Relaxed structures from a DFT study of the gas-phase ligand exchange IrF6 + BH3 → IrHF5 + BH2F

They can include metastable forms and fragments. Learned potentials proposed many of the starting structures.

The reactants' complex (1 B, 6 F, 3 H and 1 Ir atoms, quartet), relaxed in ωB97X-D3(BJ):
11
pbc="F F F"
Ir -1.146 -0.38 0.397
F 0.043 -1.693 0.901
F 0.264 0.052 -1.128
F -2.028 -1.591 -0.734
F -0.201 0.843 1.504
F -2.345 -0.756 1.731
F -2.125 1.006 -0.288
B 1.576 0.526 -0.891
H 2.224 0.807 -1.841
H 1.643 1.187 0.203
H 2.094 -0.001 0.146

The reactants' complex (1 B, 6 F, 3 H and 1 Ir atoms, quartet), relaxed in ωB97X-D3(BJ):
11
pbc="F F F"
Ir -0.501 -1.082 -0.437
F 0.739 -2.251 0.233
F 0.85 -0.261 -1.494
F -1.001 -2.179 -1.817
F 0.081 0.213 1.14
F -1.833 -1.841 0.645
F -1.644 0.279 -0.916
B 0.691 1.475 0.947
H 0.222 2.082 -0.07
H 1.355 1.51 -0.148
H 1.042 2.055 1.917

An intermediate (1 B, 6 F, 3 H and 1 Ir atoms, quartet), relaxed in ωB97X-D3(BJ):
11
pbc="F F F"
Ir -0.94 0.076 -0.067
F -1.453 -1.667 0.12
F -0.236 1.745 -0.306
F -2.498 0.521 -0.951
F 0.864 -0.48 0.644
F 0.259 -0.539 -1.568
F -1.838 0.585 1.464
B 1.519 -0.889 -0.714
H 0.281 2.825 3.068
H 2.378 -0.104 -0.969
H 1.663 -2.072 -0.721
